Relaxed structures: P63/mmc YSF(10-10) on F-43m GaAs(110)

1 cell of YSF(10-10) on 3 of GaAs(110), with [1-210] along [1-10]; the film is strained by +1.4% and −0.8% in the plane and +0.2% along its normal. The learned potential PET-MAD placed the film on the substrate, for up to three pairs of terminations. DFT then relaxed up to 6 Å on each side of the interface, with the rest of the substrate held and the rest of the film rigid, and the same atoms of each slab alone.

The interface (36 As, 24 F, 36 Ga, 24 S and 24 Y atoms), relaxed in r2SCAN+rVV10:
144
Lattice="3.9949 0 0 0 16.9491 0 0 0 60.48" pbc="T T F"
As 3.987 1.229 7.785
As 3.987 6.878 7.785
As 3.987 12.528 7.785
Ga 1.99 2.421 8.455
Ga 1.99 8.071 8.455
Ga 1.99 13.72 8.455
Ga 3.994 0.015 9.939
Ga 3.994 5.665 9.939
Ga 3.994 11.314 9.939
As 1.995 4.246 10.039
As 1.995 9.896 10.039
As 1.995 15.546 10.039
As 3.994 1.387 12.005
Ga 1.997 2.811 12.036
As 3.994 7.037 12.005
Ga 1.997 8.46 12.036
As 3.994 12.687 12.005
Ga 1.997 14.11 12.036
Ga 0 0 14.018
As 1.998 4.237 14.018
Ga 0 5.65 14.018
As 1.998 9.887 14.018
Ga 0 11.299 14.018
As 1.998 15.537 14.018
As 0 1.412 16.015
Ga 1.998 2.825 16.015
As 0 7.062 16.015
Ga 1.998 8.475 16.015
As 0 12.712 16.015
Ga 1.998 14.124 16.015
Ga 0 0 18.013
As 1.998 4.237 18.013
Ga 0 5.65 18.013
As 1.998 9.887 18.013
Ga 0 11.299 18.013
As 1.998 15.537 18.013
As 0 1.412 20.01
Ga 1.998 2.825 20.01
As 0 7.062 20.01
Ga 1.998 8.475 20.01
As 0 12.712 20.01
Ga 1.998 14.124 20.01
Ga 0 0 22.008
As 1.998 4.237 22.008
Ga 0 5.65 22.008
As 1.998 9.887 22.008
Ga 0 11.299 22.008
As 1.998 15.537 22.008
As 0 1.412 24.005
Ga 1.998 2.825 24.005
As 0 7.062 24.005
Ga 1.998 8.475 24.005
As 0 12.712 24.005
Ga 1.998 14.124 24.005
Ga 3.994 5.621 25.947
As 1.996 4.211 26.012
As 1.996 9.896 26.03
Ga 3.993 11.308 25.993
As 1.996 15.495 26.043
Ga 3.993 16.915 25.999
As 3.992 7.141 27.851
As 3.992 1.356 27.998
Ga 1.994 2.747 27.991
As 3.991 12.718 28.017
Ga 1.995 8.542 28.1
Ga 1.994 14.137 28.123
Ga 3.99 5.579 29.637
Ga 3.991 10.934 29.638
Ga 3.991 16.809 29.943
As 1.993 4.126 29.971
As 1.994 15.385 30.21
As 1.993 9.74 30.31
S 3.986 6.905 31.509
S 3.988 1.112 31.95
Y 3.991 3.997 32.343
F 1.988 5.311 32.88
Y 1.99 16.478 33.026
Y 1.988 7.591 33.125
F 1.987 12.205 33.223
F 1.989 3.024 33.32
S 3.986 9.267 34.15
S 3.987 14.926 34.149
Y 3.985 12.081 34.351
F 3.986 4.223 34.468
S 1.988 0.849 35.425
Y 1.989 3.631 35.53
S 1.988 6.441 35.636
F 1.988 11.677 35.561
F 3.986 3.283 36.612
Y 3.985 7.979 36.602
F 3.986 12.562 36.555
Y 3.986 16.36 36.574
F 1.989 3.711 37.782
S 1.988 9.417 37.782
Y 1.989 12.186 37.777
S 1.988 14.956 37.782
S 3.983 0.943 38.935
Y 3.986 3.712 38.945
S 3.988 6.481 38.935
F 3.986 12.186 38.94
F 1.989 3.713 40.108
Y 1.988 7.949 40.107
F 1.989 12.187 40.109
Y 1.988 16.424 40.106
F 3.986 3.711 41.277
S 3.985 9.417 41.278
Y 3.986 12.186 41.272
S 3.986 14.956 41.278
S 1.986 0.943 42.431
Y 1.989 3.712 42.44
S 1.99 6.481 42.431
F 1.989 12.186 42.435
F 3.986 3.713 43.604
Y 3.986 7.949 43.602
F 3.986 12.187 43.604
Y 3.986 16.424 43.602
F 1.989 3.711 44.773
S 1.988 9.417 44.774
Y 1.989 12.186 44.768
S 1.988 14.956 44.773
S 3.983 0.943 45.926
Y 3.986 3.712 45.936
S 3.988 6.481 45.926
F 3.986 12.186 45.931
F 1.989 3.321 47.145
Y 1.99 7.905 47.109
Y 1.989 16.499 47.108
F 1.989 12.005 47.153
F 3.99 4.21 48.148
S 3.988 9.437 48.115
S 3.986 14.965 48.157
Y 3.986 12.204 48.255
Y 1.985 3.784 49.356
S 1.99 0.961 49.514
F 1.988 12.649 49.463
S 1.992 6.578 49.567
F 3.984 11.569 50.389
F 3.986 3.649 50.495
Y 3.988 8.334 50.532
Y 3.99 16.201 50.519
Y 1.991 12.164 51.667
S 1.995 14.975 51.728
S 1.991 9.416 51.865
F 3.989 12.335 52.702

The strained slab of P63/mmc YSF(10-10) alone (24 F, 24 S and 24 Y atoms), relaxed in r2SCAN+rVV10:
72
Lattice="3.9949 0 0 0 16.9491 0 0 0 35.84" pbc="T T F"
F 1.984 3.861 7.09
S 3.982 0.949 7.905
Y 3.981 3.692 8.123
S 3.982 6.482 8.065
Y 1.985 7.734 9.245
Y 1.985 16.821 9.238
F 1.985 12.126 9.303
F 1.985 3.104 9.394
S 3.982 15.065 10.215
F 3.982 4.155 10.326
S 3.982 9.433 10.265
Y 3.981 12.265 10.428
Y 1.985 3.734 11.53
S 1.984 6.49 11.6
F 1.985 12.682 11.636
S 1.984 0.972 11.66
F 3.982 3.553 12.631
F 3.982 11.807 12.636
Y 3.981 8.027 12.658
Y 3.981 16.377 12.659
F 1.984 3.711 13.844
S 1.983 9.417 13.845
Y 1.984 12.186 13.839
S 1.984 14.956 13.844
S 3.978 0.942 14.997
Y 3.981 3.712 15.007
S 3.983 6.481 14.997
F 3.981 12.185 15.002
F 1.984 3.712 16.17
Y 1.983 7.949 16.169
F 1.984 12.187 16.171
Y 1.983 16.423 16.168
F 3.981 3.711 17.339
S 3.98 9.417 17.34
Y 3.981 12.186 17.335
S 3.981 14.956 17.34
S 1.981 0.942 18.493
Y 1.984 3.712 18.503
S 1.985 6.481 18.493
F 1.984 12.185 18.497
F 3.981 3.712 19.666
Y 3.981 7.949 19.665
F 3.981 12.187 19.666
Y 3.981 16.423 19.664
F 1.984 3.711 20.835
S 1.983 9.417 20.836
Y 1.984 12.186 20.83
S 1.984 14.956 20.835
S 3.978 0.942 21.988
Y 3.981 3.712 21.998
S 3.983 6.481 21.988
F 3.981 12.185 21.993
F 1.984 3.321 23.207
Y 1.986 7.904 23.171
F 1.984 12.004 23.215
Y 1.984 16.499 23.17
F 3.985 4.21 24.21
S 3.983 9.436 24.177
S 3.982 14.964 24.219
Y 3.981 12.204 24.317
Y 1.981 3.784 25.418
F 1.983 12.649 25.525
S 1.985 0.961 25.576
S 1.987 6.577 25.629
F 3.979 11.569 26.451
F 3.981 3.649 26.558
Y 3.983 8.334 26.594
Y 3.986 16.2 26.581
Y 1.986 12.164 27.729
S 1.99 14.975 27.79
S 1.986 9.415 27.927
F 3.984 12.335 28.764
